Relaxed point defects in Nd3Au3Sb4 (I-43d)

Each is one defect in a periodic cell, named by the atoms that it adds and removes. Nearby atoms may have rearranged, and its site needn't be the most stable one. Unless it was free, the lattice is the bulk crystal's, which may come from another functional.

One interstitial H atom (Au6HNd6Sb8), relaxed in r2SCAN with the lattice free:
21
Lattice="5.0621 5.0618 -5.1075 5.0144 5.0155 5.0135 5.0593 -5.1068 5.0598" pbc="T T T"
Sb 5.865 4.146 -0.857
Sb 4.138 0.814 -0.812
Au 7.553 6.267 -0.065
Nd 7.461 1.293 0.028
Sb 10.717 0.559 0.662
Sb 9.197 4.101 0.87
Au 4.929 2.501 1.309
Nd 10.039 7.425 1.348
Sb 6.696 -1.749 1.72
H 11.742 1.58 1.688
Nd 6.344 4.988 2.466
Nd 3.844 -0.084 2.593
Au 8.796 -0.054 2.562
Au 11.317 4.893 2.558
Sb 6.667 1.6 3.414
Sb 13.481 3.324 3.425
Au 5.042 -2.602 3.85
Nd 10.028 2.445 3.911
Nd 7.54 -1.252 5.08
Au 7.51 3.7 5.108
Sb 8.361 1.571 6.764
